Relaxed structures: amorphous Sc0.9Sr0.1O1.24N0.14 on GaN

The learned potential PET-MAD made the insulator by melting and quenching. DFT then relaxed each cell, the stacks only partly.

A periodic stack with two interfaces, and hydrogen caps where the channel is cut (Ga120H18N128O68Sc44Sr5), relaxed in r2SCAN:
383
Lattice="9.5674 5.5237 0 -9.5674 5.5237 0 0 0 46.6655" pbc="T T T"
Ga -1.618 2.744 0.031
Ga 1.58 2.692 0.004
Ga 3.193 5.498 0.402
N -0.032 1.797 0.618
N -4.828 4.568 0.633
N 1.563 4.577 0.607
N 4.791 4.565 0.646
N 7.937 4.586 0.638
N -3.216 7.321 0.646
N -0.041 7.343 0.632
N 6.351 7.34 0.637
N 3.165 7.357 0.637
N 1.538 10.068 0.628
N -1.637 4.572 0.653
N -6.422 7.311 0.661
Ga -0.006 1.827 2.578
Ga -4.791 4.608 2.571
Ga -1.609 4.602 2.59
Ga 1.567 4.586 2.621
Ga 4.813 4.581 2.621
Ga -6.379 7.351 2.576
Ga -3.191 7.357 2.574
Ga -0.006 7.37 2.572
Ga 3.185 7.397 2.62
Ga 6.375 7.363 2.581
Ga -1.592 10.125 2.578
Ga 1.589 10.125 2.56
N 0 0 3.237
N -4.784 2.762 3.237
N -1.595 2.762 3.237
N 1.595 2.762 3.237
N 4.784 2.762 3.237
N -6.378 5.524 3.237
N -3.189 5.524 3.237
N 0 5.524 3.237
N 3.189 5.524 3.237
N 6.378 5.524 3.237
N -1.595 8.286 3.237
N 1.595 8.286 3.237
Ga 0 0 5.194
Ga -4.784 2.762 5.194
Ga -1.595 2.762 5.194
Ga 1.595 2.762 5.194
Ga 4.784 2.762 5.194
Ga -6.378 5.524 5.194
Ga -3.189 5.524 5.194
Ga 0 5.524 5.194
Ga 3.189 5.524 5.194
Ga 6.378 5.524 5.194
Ga -1.595 8.286 5.194
Ga 1.595 8.286 5.194
N -3.189 1.841 5.835
N 0 1.841 5.835
N 3.189 1.841 5.835
N -7.973 4.603 5.835
N -4.784 4.603 5.835
N -1.595 4.603 5.835
N 1.595 4.603 5.835
N 4.784 4.603 5.835
N 7.973 4.603 5.835
N -3.189 7.365 5.835
N 0 7.365 5.835
N 3.189 7.365 5.835
Ga -3.189 1.841 7.792
Ga 0 1.841 7.792
Ga 3.189 1.841 7.792
Ga -7.973 4.603 7.792
Ga -4.784 4.603 7.792
Ga -1.595 4.603 7.792
Ga 1.595 4.603 7.792
Ga 4.784 4.603 7.792
Ga 7.973 4.603 7.792
Ga -3.189 7.365 7.792
Ga 0 7.365 7.792
Ga 3.189 7.365 7.792
N 0 0 8.432
N -4.784 2.762 8.432
N -1.595 2.762 8.432
N 1.595 2.762 8.432
N 4.784 2.762 8.432
N -6.378 5.524 8.432
N -3.189 5.524 8.432
N 0 5.524 8.432
N 3.189 5.524 8.432
N 6.378 5.524 8.432
N -1.595 8.286 8.432
N 1.595 8.286 8.432
Ga 0 0 10.389
Ga -4.784 2.762 10.389
Ga -1.595 2.762 10.389
Ga 1.595 2.762 10.389
Ga 4.784 2.762 10.389
Ga -6.378 5.524 10.389
Ga -3.189 5.524 10.389
Ga 0 5.524 10.389
Ga 3.189 5.524 10.389
Ga 6.378 5.524 10.389
Ga -1.595 8.286 10.389
Ga 1.595 8.286 10.389
N -3.189 1.841 11.029
N 0 1.841 11.029
N 3.189 1.841 11.029
N -7.973 4.603 11.029
N -4.784 4.603 11.029
N -1.595 4.603 11.029
N 1.595 4.603 11.029
N 4.784 4.603 11.029
N 7.973 4.603 11.029
N -3.189 7.365 11.029
N 0 7.365 11.029
N 3.189 7.365 11.029
H -3.189 1.841 12.049
H 0 1.841 12.049
H 3.189 1.841 12.049
H -7.973 4.603 12.049
H -1.595 4.603 12.049
H 4.784 4.603 12.049
H -3.189 7.365 12.049
H 0 7.365 12.049
H 3.189 7.365 12.049
H -3.189 1.841 16.009
H 0 1.841 16.009
H 3.189 1.841 16.009
H -7.973 4.603 16.009
H -1.595 4.603 16.009
H 4.784 4.603 16.009
H -3.189 7.365 16.009
H 0 7.365 16.009
H 3.189 7.365 16.009
N -3.189 1.841 17.029
N 0 1.841 17.029
N 3.189 1.841 17.029
N -7.973 4.603 17.029
N -4.784 4.603 17.029
N -1.595 4.603 17.029
N 1.595 4.603 17.029
N 4.784 4.603 17.029
N 7.973 4.603 17.029
N -3.189 7.365 17.029
N 0 7.365 17.029
N 3.189 7.365 17.029
Ga 0 0 17.669
Ga -4.784 2.762 17.669
Ga -1.595 2.762 17.669
Ga 1.595 2.762 17.669
Ga 4.784 2.762 17.669
Ga -6.378 5.524 17.669
Ga -3.189 5.524 17.669
Ga 0 5.524 17.669
Ga 3.189 5.524 17.669
Ga 6.378 5.524 17.669
Ga -1.595 8.286 17.669
Ga 1.595 8.286 17.669
N 0 0 19.626
N -4.784 2.762 19.626
N -1.595 2.762 19.626
N 1.595 2.762 19.626
N 4.784 2.762 19.626
N -6.378 5.524 19.626
N -3.189 5.524 19.626
N 0 5.524 19.626
N 3.189 5.524 19.626
N 6.378 5.524 19.626
N -1.595 8.286 19.626
N 1.595 8.286 19.626
Ga -3.189 1.841 20.266
Ga 0 1.841 20.266
Ga 3.189 1.841 20.266
Ga -7.973 4.603 20.266
Ga -4.784 4.603 20.266
Ga -1.595 4.603 20.266
Ga 1.595 4.603 20.266
Ga 4.784 4.603 20.266
Ga 7.973 4.603 20.266
Ga -3.189 7.365 20.266
Ga 0 7.365 20.266
Ga 3.189 7.365 20.266
N -3.189 1.841 22.223
N 0 1.841 22.223
N 3.189 1.841 22.223
N -7.973 4.603 22.223
N -4.784 4.603 22.223
N -1.595 4.603 22.223
N 1.595 4.603 22.223
N 4.784 4.603 22.223
N 7.973 4.603 22.223
N -3.189 7.365 22.223
N 0 7.365 22.223
N 3.189 7.365 22.223
Ga 0 0 22.863
Ga -4.784 2.762 22.863
Ga -1.595 2.762 22.863
Ga 1.595 2.762 22.863
Ga 4.784 2.762 22.863
Ga -6.378 5.524 22.863
Ga -3.189 5.524 22.863
Ga 0 5.524 22.863
Ga 3.189 5.524 22.863
Ga 6.378 5.524 22.863
Ga -1.595 8.286 22.863
Ga 1.595 8.286 22.863
N 0 0 24.82
N -4.784 2.762 24.82
N -1.595 2.762 24.82
N 1.595 2.762 24.82
N 4.784 2.762 24.82
N -6.378 5.524 24.82
N -3.189 5.524 24.82
N 0 5.524 24.82
N 3.189 5.524 24.82
N 6.378 5.524 24.82
N -1.595 8.286 24.82
N 1.595 8.286 24.82
Ga -3.187 1.847 25.461
Ga 0.006 1.842 25.472
Ga -7.971 4.608 25.477
Ga -4.784 4.611 25.471
Ga -1.591 4.606 25.456
Ga 1.6 4.603 25.456
Ga 4.788 4.606 25.465
Ga 7.978 4.611 25.465
Ga -6.37 7.366 25.48
Ga -3.187 7.372 25.474
Ga 0.005 7.373 25.462
Ga 3.189 7.371 25.468
N -3.164 1.883 27.409
N 0.038 1.866 27.43
N 3.233 1.866 27.438
N -7.953 4.637 27.429
N -4.764 4.644 27.42
N -1.557 4.631 27.396
N 1.633 4.622 27.403
N 4.817 4.643 27.41
N 8.006 4.653 27.415
N -3.155 7.409 27.427
N 0.033 7.406 27.412
N 3.207 7.401 27.423
Ga -4.758 2.806 28.041
Ga -1.562 2.795 28.027
Ga -3.16 5.56 28.038
Ga 0.041 5.557 28.001
Ga 3.22 5.552 28.027
Ga 6.411 5.567 28.037
Ga -1.556 8.339 28.042
Ga 0.032 0.031 28.084
Ga 1.642 2.787 28.054
Ga 4.823 2.8 28.088
Ga -6.349 5.554 28.099
Ga 1.621 8.33 28.067
O -4.731 2.841 29.895
O -1.501 2.8 29.895
O 1.703 2.815 29.92
O 4.864 3.02 29.913
O -6.486 5.491 29.935
O -2.988 5.523 29.855
O 0.167 5.622 29.855
O 3.234 5.6 29.898
O 6.482 5.656 29.901
O -1.464 8.451 29.894
O 0.05 0.07 29.972
O 1.656 8.367 29.953
Sc -3.01 3.849 31.021
Sc 0.05 3.787 31.005
Sc -1.575 6.535 30.954
Sc 4.861 6.512 30.998
Sc 1.674 6.576 31.001
Sc -1.513 0.969 31.109
Sc 1.727 0.999 31.1
Sc 3.372 3.736 31.071
Sc -6.278 3.805 31.115
Sc 6.438 3.76 31.088
Sc 0.049 9.337 31.199
N -1.409 4.754 32.039
O 0.034 2.016 32.113
O -7.884 4.726 32.148
O 3.282 7.342 32.096
O 0.083 7.387 32.109
O -3.126 1.868 32.227
O -4.62 4.297 32.151
O 1.689 4.752 32.201
N 4.823 4.81 32.216
O -2.697 7.681 32.178
O 2.986 2.082 32.297
N 8 4.766 32.312
Sr -4.461 6.503 33.134
Sc -0.095 5.649 33.533
Sc 6.374 5.518 33.691
Sc 3.243 5.659 33.697
Sc -4.455 3.048 33.778
Sc 1.894 2.838 33.886
Sc -1.415 8.533 33.876
Sc -0.779 2.108 34.159
O -6.079 3.999 34.407
Sc -7.982 4.914 34.433
O 0.134 3.886 34.568
O -1.466 6.627 34.57
O 4.694 6.671 34.637
N 0.944 1.302 34.741
O 6.522 3.823 34.701
O 1.575 6.16 34.701
O 3.321 3.892 34.825
O 0.26 9.088 34.794
O -3.393 4.195 35.003
O 7.261 6.806 35.126
O -4.36 6.798 35.495
Sc 4.928 3.288 35.941
Sc -2.489 5.699 36.001
Sc -5.269 4.849 36.114
Sc 0.96 4.862 36.339
Sr 2.149 7.966 36.253
O -7.185 4.998 36.528
Sc 5.751 6.895 36.534
O -5.008 2.98 37.059
O 5.533 5.016 37.135
O -0.809 5.37 37.183
O 1.448 3.364 37.461
Sr 0.981 1.075 37.603
O -3.834 5.407 37.604
O 2.172 5.944 37.649
O 4.196 2.767 37.731
Sc 2.87 4.29 38.569
O 6.343 7.165 38.614
Sc -3.792 3.683 38.694
Sc -4.834 6.769 38.809
Sc 6.164 5.208 39.033
Sc -0.386 5.251 39.204
N -2.137 4.306 39.878
O -8.136 4.727 39.943
O -5.004 4.811 39.932
O -1.764 9.946 39.934
O 1.405 4.517 40.02
O 4.531 4.62 40.017
O -0.315 7.07 40.014
O -0.137 1.745 40.074
O 3.157 1.825 40.101
O -3.51 7.339 40.19
Sr 1.828 7.938 40.372
Sc -0.219 10.912 40.882
Sc -1.686 8.123 41.038
Sc -1.605 2.732 41.109
Sc 1.414 2.8 41.059
Sc -6.626 5.469 41.067
Sc -3.332 5.394 41.178
Sc 4.659 3.082 41.295
O 1.377 0.837 42.346
O -0.309 9.333 42.277
O 2.954 9.332 42.327
O 2.979 3.299 42.364
N -0.162 3.473 42.422
O -2.024 6.32 42.416
O -3.165 8.912 42.428
O -3.2 3.597 42.507
O -4.974 6.242 42.484
O 7.856 6.479 42.493
Sc 7.733 4.501 43.633
Sc -1.535 4.678 43.634
Sc -0.006 1.789 43.687
Sc -5.066 4.405 43.696
Sr 1.807 4.913 43.685
Sc 1.427 9.716 43.72
Sc -3.141 1.879 43.82
Sc -6.428 7.247 43.828
Sc -3.306 7.339 43.87
N -6.575 5.303 44.72
O -0.134 10.908 44.73
O 1.501 2.649 44.815
O -1.618 2.724 44.81
O -3.264 5.392 44.779
O 6.42 5.638 44.783
N -4.94 8.136 44.768
O 1.553 8.081 44.769
O 4.868 8.214 44.794
O -1.858 8.397 44.84
O -0.161 5.367 44.85
Ga -6.441 5.467 46.574
Ga 6.364 5.501 46.629
Ga -4.829 8.217 46.584
Ga 1.54 8.236 46.572
Ga 4.764 8.267 46.644
Ga -0.035 10.986 46.619
Ga -3.243 5.483 46.65
Ga -0.077 5.523 46.651
Ga -1.641 8.265 46.658
